Relaxed surfaces of Er2CoGe6 (Cmce)

Miller indices refer to the conventional cell with roughly a = 7.9 Å, b = 7.8 Å, c = 21.2 Å. A slab's termination, or an adsorbate's site, needn't be the most stable one. Unless it was free, the lattice is the bulk crystal's, which may come from another functional.

A (112) slab (12 Co, 24 Er and 72 Ge atoms), relaxed in r2SCAN+rVV10 with the first 36 atoms held:
108
Lattice="5.5519 0 0 0.1212 24.0585 0 0 0 29.3141" pbc="T T F"
Er 4.889 18.953 12.628
Ge 0.752 21.822 12.565
Ge 0.81 16.305 12.712
Ge 3.398 16.306 12.711
Ge 2.124 1.434 12.8
Ge 4.708 1.428 12.79
Ge 2.137 19.79 13.086
Er 3.526 22.757 13.053
Co 3.431 5.222 13.309
Co 0.746 23.821 13.598
Ge 2.054 9.157 13.787
Er 0.659 6.278 13.868
Ge 0.592 12.823 14.028
Ge 3.556 12.824 14.03
Ge 1.935 3.548 14.11
Ge 4.899 3.549 14.112
Er 4.832 10.094 14.273
Ge 3.437 7.215 14.353
Co 4.867 16.609 14.542
Co 2.06 11.15 14.831
Er 2.087 17.673 15.087
Ge 3.476 20.641 15.054
Ge 0.784 14.944 15.35
Ge 3.367 14.938 15.34
Ge 2.093 0.066 15.429
Ge 4.681 0.067 15.428
Er 0.723 21.478 15.513
Ge 4.861 18.608 15.575
Er 3.409 4.999 16.327
Ge 4.822 7.955 16.316
Ge 1.901 2.365 16.407
Ge 4.87 2.354 16.407
Ge 0.609 5.855 16.749
Er 2.022 8.811 16.738
Ge 3.529 11.445 16.659
Ge 0.561 11.456 16.658
Ge 0.538 0.168 7.569
Ge 3.314 19.158 7.681
Er 5.029 21.532 7.835
Ge 0.856 18.135 7.989
Er 3.443 1.166 8.129
Ge 2.187 3.876 8.14
Ge 4.788 3.862 8.098
Ge 2.269 22.391 8.083
Co 0.703 2.191 8.643
Ge 1.938 11.721 8.799
Co 3.495 7.797 8.858
Er 0.802 8.964 9.037
Ge 1.975 6.138 9.119
Ge 5.001 6.141 9.096
Ge 3.605 10 9.108
Ge 0.693 15.5 9.091
Ge 3.616 15.39 9.308
Er 4.857 12.708 9.356
Co 4.867 19.186 9.487
Co 2.078 13.764 9.835
Ge 3.549 23.151 10.139
Er 2.114 20.3 10.198
Ge 3.395 17.595 10.363
Ge 2.168 2.574 10.502
Ge 4.743 2.581 10.487
Ge 0.849 17.63 10.53
Er 0.796 23.991 10.573
Ge 4.901 21.146 10.667
Er 3.482 7.637 11.344
Ge 1.965 4.917 11.448
Ge 4.88 10.559 11.385
Ge 4.932 4.9 11.451
Ge 0.618 14.041 11.695
Ge 3.586 14.033 11.692
Er 2.09 11.4 11.793
Ge 0.671 8.47 11.852
Ge 0.702 19.266 17.467
Er 4.804 16.406 17.557
Ge 0.757 13.745 17.661
Ge 3.327 13.751 17.658
Ge 2.211 22.932 17.712
Ge 4.791 22.912 17.77
Ge 2.036 17.233 17.986
Er 3.465 20.182 18.033
Co 3.367 2.666 18.217
Co 0.708 21.253 18.543
Ge 1.975 6.583 18.703
Er 0.579 3.751 18.838
Ge 1.876 0.997 19.042
Ge 4.843 1.011 19.037
Ge 3.548 10.192 19.018
Er 4.76 7.435 19.103
Ge 0.551 10.196 19.079
Ge 3.38 4.661 19.263
Co 4.813 14.139 19.499
Co 2.075 8.555 19.814
Er 2.065 15.146 19.999
Ge 3.341 17.975 20.035
Ge 3.335 12.443 20.053
Ge 0.744 12.467 20.084
Ge 2.235 21.855 20.212
Er 0.575 18.916 20.31
Ge 4.957 16.177 20.545
Ge 4.797 21.534 20.492
Er 3.343 2.476 21.229
Ge 4.66 5.347 21.33
Ge 4.882 23.912 21.327
Ge 1.952 24.021 21.442
Ge 0.596 8.632 21.541
Er 1.879 5.992 21.583
Ge 0.514 3.333 21.835
Ge 3.717 8.137 21.764

A (001) slab (4 Co, 8 Er and 24 Ge atoms), relaxed in r2SCAN+rVV10:
36
Lattice="5.5519 0 0 -0.0606 5.5516 0 0 0 34.1429" pbc="T T F"
Ge 4.918 1.97 7.576
Ge 1.916 4.939 7.576
Ge 4.979 5.033 7.879
Ge 1.839 1.859 7.956
Co 3.418 3.456 8.571
Er 3.48 0.688 10.105
Er 0.65 3.487 10.105
Ge 0.684 0.691 10.891
Ge 3.445 3.482 10.958
Ge 2.064 2.086 12.481
Ge 4.795 4.847 12.601
Er 4.843 2.091 13.506
Er 2.038 4.865 13.506
Co 2.075 2.098 14.738
Ge 0.604 0.611 15.818
Ge 3.57 0.609 15.826
Ge 0.57 3.576 15.826
Ge 3.539 3.578 15.835
Ge 0.793 0.802 18.308
Ge 3.377 0.8 18.317
Ge 0.763 3.385 18.317
Ge 3.35 3.386 18.324
Co 4.821 4.874 19.405
Er 4.845 2.089 20.637
Er 2.036 4.867 20.637
Ge 2.049 2.072 21.541
Ge 4.809 4.862 21.662
Ge 0.699 0.707 23.184
Ge 3.43 3.467 23.252
Er 3.456 0.711 24.038
Er 0.674 3.464 24.038
Co 0.673 0.68 25.572
Ge 4.585 4.635 26.187
Ge 2.233 2.257 26.264
Ge 4.723 2.163 26.567
Ge 2.111 4.746 26.567

A (223) slab (16 Co, 32 Er and 96 Ge atoms), relaxed in r2SCAN+rVV10 with the first 72 atoms held:
144
Lattice="5.5519 0 0 0.1818 45.8203 0 0 0 24.1299" pbc="T T F"
Ge 2.185 23.985 10.235
Ge 4.768 23.978 10.226
Ge 0.653 35.44 10.232
Ge 3.617 35.44 10.233
Co 3.492 27.805 10.334
Co 4.927 39.259 10.336
Ge 2.093 1.005 10.41
Ge 4.681 1.007 10.409
Ge 4.822 8.944 10.444
Ge 0.561 12.462 10.408
Ge 3.529 12.451 10.409
Ge 0.691 20.31 10.396
Ge 2.115 31.769 10.387
Ge 3.536 43.322 10.412
Er 3.409 6.007 10.772
Er 2.022 9.841 10.772
Er 4.829 17.464 10.767
Er 3.465 21.292 10.781
Er 0.72 28.916 10.776
Er 4.893 32.752 10.768
Er 2.147 40.376 10.763
Er 0.784 44.204 10.777
Ge 1.901 3.397 11.135
Ge 4.87 3.385 11.136
Ge 0.609 6.903 11.1
Ge 0.75 14.841 11.135
Ge 3.338 14.842 11.134
Ge 2.076 18.346 11.132
Ge 4.921 41.357 11.148
Co 0.685 22.409 11.208
Ge 3.498 29.899 11.157
Co 2.121 33.863 11.21
Ge 1.996 26.227 11.311
Ge 4.96 26.228 11.312
Ge 0.844 37.69 11.318
Ge 3.428 37.683 11.309
Ge 2.064 0.066 12.821
Ge 4.647 0.058 12.812
Ge 0.532 11.521 12.818
Ge 3.495 11.521 12.819
Co 3.37 3.886 12.92
Co 4.806 15.34 12.922
Ge 1.994 7.85 12.972
Ge 3.415 19.403 12.998
Ge 2.154 22.907 12.996
Ge 4.742 22.908 12.995
Ge 4.883 30.846 13.03
Ge 0.621 34.363 12.993
Ge 3.59 34.352 12.995
Ge 0.752 42.212 12.982
Er 2.026 16.456 13.349
Er 0.599 4.996 13.362
Er 4.772 8.833 13.354
Er 0.663 20.285 13.363
Er 3.469 27.908 13.358
Er 2.083 31.742 13.358
Er 4.889 39.365 13.352
Er 3.526 43.193 13.367
Ge 3.376 5.98 13.743
Ge 4.8 17.438 13.734
Ge 1.962 25.298 13.721
Ge 4.93 25.286 13.722
Ge 0.669 28.804 13.686
Ge 0.81 36.742 13.721
Ge 3.398 36.743 13.72
Ge 2.137 40.247 13.718
Co 2 9.944 13.796
Co 0.746 44.31 13.794
Ge 1.875 2.308 13.896
Ge 4.839 2.309 13.898
Ge 0.723 13.771 13.904
Ge 3.307 13.764 13.895
Ge 1.865 9.79 7.761
Ge 3.395 21.408 7.783
Ge 2.201 24.801 7.758
Ge 4.812 24.893 7.827
Ge 4.897 32.743 7.771
Ge 3.644 36.231 7.766
Ge 0.695 36.307 7.823
Ge 0.65 44.067 7.773
Ge 2.108 1.995 7.89
Ge 4.709 1.979 7.915
Ge 0.593 13.491 7.942
Ge 3.524 13.502 7.898
Co 3.426 5.934 8.242
Er 4.789 10.834 8.214
Co 4.871 17.416 8.205
Er 0.682 22.331 8.24
Er 2.13 33.722 8.222
Er 3.55 45.152 8.207
Er 0.74 7.108 8.269
Ge 3.536 8.137 8.28
Er 2.163 18.626 8.268
Ge 4.932 19.625 8.28
Er 3.612 30.017 8.299
Er 5.012 41.382 8.298
Ge 0.814 30.881 8.414
Ge 4.935 27.334 8.47
Ge 0.808 38.748 8.457
Ge 2.244 42.325 8.488
Co 0.634 0.381 8.61
Co 2.066 11.901 8.617
Ge 1.907 4.33 8.674
Ge 4.943 4.346 8.667
Ge 0.835 15.85 8.694
Ge 3.343 15.83 8.69
Ge 1.937 27.086 8.741
Ge 3.381 38.539 8.703
Ge 3.554 10.663 15.389
Ge 2.148 21.919 15.44
Ge 4.656 21.899 15.436
Ge 2.292 45.03 15.426
Co 3.426 25.848 15.513
Ge 0.549 33.403 15.463
Ge 3.584 33.419 15.456
Co 4.857 37.367 15.52
Ge 3.429 41.244 15.642
Ge 4.678 6.867 15.716
Ge 0.556 10.415 15.66
Ge 4.865 44.821 15.673
Er 1.879 7.731 15.831
Ge 1.955 29.612 15.85
Er 0.661 42.187 15.831
Er 3.361 4.027 15.908
Er 4.81 15.418 15.89
Ge 0.559 18.124 15.85
Er 3.328 19.122 15.862
Co 0.62 20.332 15.925
Er 0.702 26.915 15.916
Er 4.752 30.641 15.861
Co 2.065 31.815 15.888
Er 2.123 38.417 15.923
Ge 1.967 24.247 16.232
Ge 4.898 24.257 16.188
Ge 0.782 35.77 16.215
Ge 3.383 35.753 16.24
Ge 4.796 1.442 16.307
Ge 0.68 12.856 16.303
Ge 2.096 16.34 16.347
Ge 1.848 1.518 16.364
Ge 0.594 5.006 16.359
Ge 3.29 12.948 16.372
Ge 3.627 27.958 16.369
Ge 5.023 39.502 16.357

A (132) slab (20 Co, 40 Er and 120 Ge atoms), relaxed in r2SCAN+rVV10:
180
Lattice="12.4686 0 0 2.5261 21.9083 0 0 0 27.5393" pbc="T T F"
Ge 6.583 1.658 7.889
Ge 5.721 18.778 7.937
Ge 8.87 5.864 7.982
Ge 2.073 11.487 8.006
Er 7.238 21.273 7.973
Ge 5.88 8.293 8.329
Ge 12.303 8.064 8.446
Ge 9.662 12.819 8.396
Er 3.528 13.963 8.377
Ge 5.427 16.319 8.419
Er 7.833 10.464 8.599
Ge 12.064 16.857 8.557
Ge 2.371 0.684 8.769
Ge 10.319 1.993 8.868
Co 10.341 4.297 8.858
Ge 12.142 5.626 8.919
Ge 6.344 5.923 8.947
Co 1.553 9.468 8.892
Er 4.252 2.994 8.975
Ge 9.039 19.247 8.965
Er 10.977 21.54 9.101
Ge 2.93 19.077 9.199
Ge 9.818 8.186 9.306
Ge 5.361 11.873 9.291
Ge 3.582 8.426 9.39
Co 4.788 20.387 9.354
Ge 13.447 13.183 9.496
Er 7.333 14.272 9.476
Co 13.609 15.441 9.469
Ge 3.107 16.655 9.482
Ge 9.481 16.867 9.515
Er 11.566 10.754 9.574
Er 7.848 3.434 9.911
Ge 12.906 19.348 9.901
Ge 5.986 0.785 10.14
Ge 1.624 2.451 10.247
Ge 3.454 6.069 10.248
Er 14.736 21.819 10.187
Ge 6.82 19.425 10.274
Ge 9.674 5.873 10.449
Er 11.009 14.547 10.522
Ge 9.126 12.001 10.635
Ge 7.042 8.509 10.686
Ge 6.542 16.972 10.669
Co 5.352 4.934 10.848
Er 2.904 11.013 10.846
Ge 13.392 8.628 10.948
Ge 4.832 13.657 10.922
Co 9.068 9.744 11.033
Ge 12.867 17.023 11.03
Ge 9.724 1.209 11.148
Ge 1.025 6.118 11.15
Er 11.6 3.692 11.199
Ge 10.242 19.639 11.317
Er 3.505 0.15 11.526
Ge 7.36 6.14 11.458
Co 8.546 16.035 11.514
Ge 5.431 2.754 11.552
Ge 4.11 19.737 11.56
Co 12.25 20.892 11.686
Ge 4.728 8.8 11.77
Ge 12.834 12.202 11.812
Er 2.27 14.827 11.836
Ge 4.224 17.235 11.807
Ge 11.076 8.877 11.997
Er 6.572 11.264 12.012
Ge 10.554 17.265 12.031
Ge 8.535 13.842 12.13
Ge 1.006 1.314 12.441
Er 2.852 4.01 12.376
Ge 7.961 19.9 12.523
Ge 10.881 6.463 12.571
Ge 14.223 19.944 12.554
Er 7.268 0.437 12.696
Ge 9.096 3.091 12.688
Ge 4.693 6.425 12.661
Ge 4.121 12.539 13.038
Er 6.047 15.129 13.103
Ge 2.118 9.125 13.165
Ge 8.417 9.154 13.224
Ge 14.051 17.547 13.205
Er 10.362 11.512 13.259
Ge 12.25 14.172 13.251
Ge 7.878 17.518 13.27
Co 12.855 5.465 13.377
Co 4.111 10.334 13.526
Ge 4.752 1.765 13.684
Er 6.649 4.319 13.713
Ge 2.359 6.704 13.725
Ge 8.541 6.713 13.713
Er 10.953 0.702 13.826
Ge 5.301 20.225 13.815
Ge 11.587 20.216 13.826
Ge 0.381 3.255 13.855
Co 3.548 16.595 14.014
Co 7.273 21.464 14.163
Ge 6.077 9.381 14.335
Ge 12.25 9.411 14.27
Ge 7.878 12.756 14.288
Er 9.766 15.417 14.281
Ge 11.711 17.774 14.316
Er 1.613 11.8 14.437
Ge 5.541 17.804 14.375
Ge 3.538 14.39 14.502
Er 10.333 4.583 14.844
Ge 8.506 1.93 14.851
Ge 2.966 20.504 14.878
Ge 5.905 6.985 14.985
Ge 12.167 7.029 15.016
Ge 9.247 20.466 14.968
Ge 4.127 3.707 15.098
Er 2.281 1.011 15.163
Ge 11.592 13.087 15.409
Ge 9.574 9.664 15.508
Er 13.556 15.665 15.528
Ge 9.052 18.051 15.542
Ge 3.435 9.694 15.733
Er 5.389 12.102 15.704
Ge 7.294 14.727 15.727
Ge 2.931 18.129 15.77
Co 7.878 6.037 15.854
Ge 12.171 2.267 15.987
Er 1.628 4.87 16.013
Ge 3.549 7.192 15.979
Co 11.582 10.894 16.026
Ge 12.768 20.789 16.082
Ge 9.886 7.29 16.223
Er 6.002 1.329 16.341
Ge 7.877 3.811 16.392
Ge 6.634 20.811 16.389
Ge 7.261 9.906 16.509
Co 11.059 17.185 16.507
Ge 2.828 13.272 16.617
Ge 6.736 18.301 16.592
Co 12.249 0.087 16.692
Er 4.755 15.916 16.694
Ge 13.586 9.957 16.87
Ge 11.002 14.927 16.904
Ge 13.086 18.42 16.853
Er 9.118 12.382 17.017
Ge 10.454 21.056 17.09
Ge 3.509 2.57 17.292
Ge 13.308 7.504 17.265
Ge 4.205 20.86 17.292
Ge 11.616 4.236 17.4
Er 5.392 5.11 17.352
Er 9.754 1.587 17.628
Ge 7.222 7.58 17.638
Ge 10.647 10.061 18.024
Ge 6.681 13.746 18.043
Er 8.561 16.175 17.965
Ge 4.552 10.274 18.057
Co 6.518 11.487 18.07
Er 12.795 12.657 18.063
Ge 4.077 18.502 18.149
Co 2.871 6.542 18.186
Ge 2.298 15.056 18.248
Ge 10.31 18.743 18.233
Ge 4.729 7.852 18.34
Er 9.151 5.389 18.439
Er 0.881 2.027 18.565
Ge 11.089 7.682 18.574
Co 6.106 17.461 18.647
Ge 13.784 21.006 18.593
Ge 7.986 21.302 18.62
Co 7.261 0.724 18.681
Ge 7.283 3.028 18.671
Ge 2.763 4.337 18.77
Er 12.295 16.465 18.94
Ge 8.063 10.072 18.983
Ge 2.232 10.61 19.12
Ge 10.465 14.11 19.144
Ge 7.825 18.865 19.094
Er 4.132 12.966 19.163
Ge 14.248 18.636 19.21
Ge 5.586 15.442 19.533
Er 12.89 5.656 19.566
Ge 1.938 8.151 19.602
Ge 11.258 21.065 19.557
Ge 11.019 3.362 19.65

A (112) slab (12 Co, 24 Er and 72 Ge atoms), relaxed in r2SCAN+rVV10:
108
Lattice="5.5519 0 0 0.1212 24.0585 0 0 0 30.4667" pbc="T T F"
Ge 1.486 2.931 7.648
Er 3.606 4.733 7.803
Ge 0.776 5.657 7.939
Ge 4.755 1.686 7.96
Ge 0.516 19.185 8.739
Ge 3.192 14.08 8.849
Er 4.889 16.472 9.011
Ge 4.793 22.993 9.073
Ge 0.759 13.048 9.173
Ge 2.119 17.333 9.267
Er 3.421 20.179 9.303
Ge 2.177 22.894 9.273
Co 3.277 2.682 9.54
Ge 2.072 6.652 9.781
Co 0.645 21.236 9.772
Ge 0.614 10.391 10.237
Ge 1.796 1.053 10.324
Er 0.542 3.751 10.264
Er 4.858 7.537 10.404
Ge 4.789 1.054 10.494
Ge 3.549 10.249 10.471
Co 4.75 14.076 10.642
Ge 3.308 4.667 10.669
Co 1.999 8.622 10.967
Ge 3.434 18.065 11.304
Er 1.979 15.191 11.369
Ge 3.28 12.479 11.508
Ge 4.724 21.544 11.627
Ge 0.719 12.499 11.722
Er 0.675 18.914 11.744
Ge 2.141 21.551 11.651
Ge 4.757 16.028 11.841
Ge 4.79 5.452 12.525
Er 3.285 2.445 12.628
Ge 1.939 23.85 12.659
Ge 4.905 23.781 12.716
Ge 0.523 8.9 12.811
Ge 3.507 8.89 12.825
Er 1.999 6.276 12.914
Ge 0.495 3.27 13.064
Ge 0.661 16.703 13.706
Er 4.735 13.865 13.837
Ge 0.709 11.133 13.905
Ge 3.299 11.19 13.853
Ge 2.121 20.337 14.023
Ge 4.71 20.363 13.968
Er 3.409 17.622 14.216
Ge 1.981 14.653 14.254
Co 3.286 0.083 14.493
Co 0.608 18.69 14.782
Ge 1.985 4.06 14.903
Er 0.507 1.137 15.069
Ge 0.498 7.71 15.153
Ge 3.459 7.697 15.209
Ge 1.911 22.485 15.258
Ge 4.872 22.472 15.313
Er 4.742 4.987 15.397
Ge 3.264 2.064 15.563
Co 4.762 11.492 15.684
Co 1.962 6.04 15.973
Ge 3.389 15.529 16.213
Er 1.961 12.56 16.251
Ge 3.249 9.845 16.443
Ge 0.66 9.819 16.499
Er 0.635 16.317 16.629
Ge 2.071 18.992 16.613
Ge 4.661 19.049 16.562
Ge 4.709 13.479 16.761
Ge 4.754 2.854 17.402
Ge 1.863 21.292 17.642
Er 3.371 23.906 17.553
Ge 4.847 21.282 17.656
Er 1.964 3.679 17.838
Ge 3.431 6.332 17.808
Ge 0.465 6.401 17.75
Ge 0.459 0.672 17.941
Ge 0.613 14.154 18.626
Er 4.695 11.268 18.722
Ge 4.652 17.684 18.745
Ge 0.646 8.638 18.839
Ge 3.229 8.632 18.815
Ge 2.09 17.704 18.958
Er 3.392 14.992 19.098
Ge 1.936 12.117 19.163
Co 3.371 21.561 19.5
Ge 1.941 1.456 19.797
Co 0.62 16.106 19.825
Ge 0.46 5.07 19.973
Ge 1.821 19.933 19.996
Ge 3.453 5.071 20.143
Er 0.512 22.645 20.063
Er 4.707 2.373 20.203
Ge 4.756 19.791 20.229
Co 4.725 8.946 20.694
Ge 3.299 23.53 20.686
Co 1.972 3.442 20.926
Ge 3.193 7.288 21.194
Er 1.95 10.003 21.164
Ge 3.251 12.85 21.199
Ge 4.611 17.134 21.293
Ge 0.577 7.189 21.394
Er 0.481 13.71 21.456
Ge 2.178 16.102 21.618
Ge 4.854 10.997 21.728
Ge 4.473 0.467 22.528
Ge 0.494 4.438 22.507
Er 1.642 1.391 22.663
Ge 3.763 3.193 22.819

A (113) slab (12 Co, 24 Er and 72 Ge atoms), relaxed in r2SCAN+rVV10 with the first 39 atoms held:
108
Lattice="5.5519 0 0 0.1818 27.0724 0 0 0 28.3703" pbc="T T F"
Ge 0.689 8.106 12.017
Ge 3.277 8.107 12.017
Ge 3.498 25.941 11.977
Er 4.711 1.714 12.422
Er 4.768 10.724 12.416
Ge 0.471 4.442 12.678
Ge 3.435 4.442 12.68
Ge 0.631 13.557 12.876
Ge 2.016 11.464 13.019
Ge 1.962 20.798 13.114
Ge 4.93 20.787 13.112
Co 1.939 2.651 13.163
Er 3.405 14.388 13.527
Er 3.469 23.403 13.515
Ge 2.124 17.124 13.775
Ge 4.708 17.12 13.764
Co 4.745 8.072 13.872
Ge 4.883 26.311 14.042
Ge 0.669 24.168 14.086
Co 0.625 15.335 14.256
Ge 0.663 6.287 14.363
Ge 3.246 6.283 14.353
Er 1.901 0.004 14.613
Er 1.965 9.019 14.601
Ge 0.44 2.62 15.015
Ge 3.408 2.608 15.014
Co 3.431 20.755 14.964
Ge 3.354 11.943 15.109
Ge 4.739 9.849 15.251
Ge 1.935 18.964 15.448
Ge 4.899 18.964 15.45
Er 0.602 12.682 15.712
Er 0.659 21.693 15.706
Ge 2.093 15.3 16.111
Ge 4.681 15.301 16.111
Ge 2.054 24.538 16.151
Ge 0.629 4.69 16.394
Ge 3.217 4.692 16.393
Ge 3.437 22.526 16.354
Ge 3.17 11.884 7.6
Ge 0.74 10.817 7.688
Er 4.885 5.255 8.219
Er 4.912 14.155 8.177
Ge 0.567 7.981 8.266
Ge 3.519 7.801 8.444
Ge 0.525 16.863 8.413
Ge 2.143 14.956 8.586
Ge 1.79 24.939 8.677
Co 1.946 6.147 8.847
Ge 4.906 24.402 8.814
Er 3.428 17.746 9.148
Er 3.634 27.025 9.257
Co 4.745 11.52 9.372
Ge 4.754 2.626 9.478
Ge 0.688 0.595 9.569
Ge 2.161 20.436 9.585
Ge 4.755 20.419 9.554
Co 0.688 18.665 9.825
Ge 3.281 9.784 9.916
Ge 0.729 9.792 10.089
Er 1.983 3.432 10.205
Er 1.993 12.492 10.283
Co 3.414 24.207 10.523
Ge 3.491 6.033 10.623
Ge 0.513 6.041 10.675
Ge 3.431 15.317 10.737
Ge 4.778 13.243 10.883
Ge 1.942 22.462 11.019
Ge 4.945 22.466 10.972
Er 0.674 16.078 11.319
Er 0.719 25.203 11.431
Ge 2.164 18.71 11.71
Ge 4.738 18.716 11.7
Ge 1.918 0.877 11.773
Er 4.864 25.287 16.712
Er 4.696 7.321 16.807
Ge 0.429 0.95 17.038
Ge 3.425 0.924 17.127
Ge 0.594 10.156 17.242
Ge 1.938 8.074 17.384
Ge 4.845 17.347 17.524
Ge 1.878 17.371 17.528
Co 2.143 26.253 17.656
Er 3.379 10.896 17.841
Er 3.369 20.001 17.889
Ge 4.639 13.604 18.035
Ge 2.089 13.591 18.192
Co 4.697 4.707 18.287
Ge 3.201 2.958 18.526
Ge 0.567 20.755 18.501
Ge 4.665 22.843 18.5
Ge 0.587 2.91 18.613
Co 0.617 11.862 18.771
Er 1.88 23.526 18.941
Er 1.936 5.636 18.959
Ge 0.568 26.685 19.345
Co 3.378 17.271 19.399
Ge 3.749 25.689 19.408
Ge 3.227 8.423 19.534
Ge 1.807 15.592 19.595
Ge 4.841 6.51 19.702
Ge 4.761 15.406 19.837
Er 0.457 9.22 19.944
Er 0.533 18.245 20.062
Ge 4.608 12.553 20.427
Ge 2.192 11.497 20.526
Ge 1.976 21.104 20.59
Ge 3.314 19.142 20.699

A (114) slab (12 Co, 24 Er and 72 Ge atoms), relaxed in r2SCAN+rVV10 with the first 52 atoms held:
108
Lattice="5.5519 0 0 0.2424 30.8003 0 0 0 29.4012" pbc="T T F"
Er 0.663 13.523 11.948
Ge 0.73 25.123 11.97
Ge 4.943 27.251 12.232
Er 4.768 8.051 12.254
Co 3.492 21.621 12.355
Ge 1.996 19.779 12.579
Ge 4.96 19.779 12.581
Ge 2.154 16.058 12.715
Ge 4.742 16.059 12.715
Er 2.143 27.927 12.905
Ge 2.016 8.697 12.956
Ge 0.631 10.79 13.112
Er 0.72 22.443 13.222
Co 4.745 5.218 13.318
Ge 3.246 3.379 13.54
Ge 0.663 3.382 13.551
Ge 3.651 30.449 13.672
Ge 0.682 30.46 13.675
Er 3.405 11.519 13.874
Ge 3.498 23.175 13.982
Ge 2.115 25.197 14.067
Er 1.965 6.052 14.175
Ge 1.962 17.923 14.377
Ge 4.93 17.912 14.373
Ge 2.124 14.192 14.509
Ge 4.708 14.19 14.498
Co 0.625 12.353 14.73
Er 4.893 25.929 14.826
Ge 4.739 6.782 14.937
Ge 3.354 8.874 15.093
Er 3.469 20.445 15.143
Ge 0.629 1.513 15.334
Ge 3.217 1.514 15.334
Ge 0.653 28.593 15.468
Ge 3.617 28.593 15.469
Co 2.121 26.751 15.694
Er 0.602 9.521 15.795
Ge 0.669 21.121 15.817
Er 4.707 4.048 16.101
Ge 4.883 23.249 16.079
Co 3.431 17.618 16.202
Ge 1.935 15.776 16.426
Ge 4.899 15.776 16.428
Ge 2.093 12.055 16.562
Ge 4.681 12.056 16.562
Ge 1.955 4.695 16.803
Er 2.083 23.925 16.752
Ge 0.57 6.787 16.959
Er 0.659 18.441 17.069
Co 4.685 1.216 17.166
Ge 0.844 30.18 17.398
Ge 3.428 30.177 17.387
Ge 2.916 10.25 7.731
Ge 0.688 9.078 7.757
Er 4.994 12.029 8.555
Ge 2.216 12.818 9.081
Ge 0.566 14.724 9.165
Co 4.575 9.269 9.399
Ge 0.699 7.516 9.816
Ge 3.147 7.54 9.808
Er 3.468 15.495 10.036
Ge 4.797 21.261 10.356
Er 1.978 10.212 10.513
Ge 2.157 22.102 10.487
Ge 4.802 18.187 10.63
Co 0.673 16.319 10.825
Ge 2.207 18.062 10.827
Ge 4.758 10.799 11.117
Ge 0.587 5.224 11.242
Er 4.994 29.94 11.164
Ge 3.432 12.888 11.295
Er 3.542 24.529 11.456
Ge 3.161 5.695 11.593
Ge 0.484 1.745 11.672
Ge 3.421 1.661 11.749
Co 2.149 30.699 11.879
Ge 3.692 26.308 17.425
Er 3.374 7.444 17.65
Ge 0.714 26.748 17.739
Ge 3.47 19.183 17.824
Ge 2.054 21.174 17.921
Er 1.94 2.045 17.997
Ge 4.645 10.112 18.245
Ge 1.881 13.913 18.259
Ge 4.846 13.887 18.254
Ge 2.099 10.065 18.377
Er 4.868 21.787 18.479
Co 0.616 8.275 18.7
Ge 4.84 2.802 18.832
Ge 3.238 4.726 18.976
Er 3.373 16.462 18.993
Ge 3.722 24.457 19.179
Ge 0.613 24.497 19.272
Er 0.468 5.457 19.484
Co 2.267 22.752 19.582
Ge 0.57 17.135 19.723
Ge 1.809 11.855 20.042
Ge 4.645 19.191 20.023
Co 3.38 13.545 20.097
Ge 4.766 11.636 20.279
Ge 2.194 7.635 20.384
Ge 4.608 8.687 20.441
Er 1.853 19.84 20.553
Er 0.537 14.417 20.895
Ge 3.876 21.757 21.25
Ge 0.616 22.797 21.231
Ge 3.319 15.214 21.651
Ge 2.012 17.195 21.812
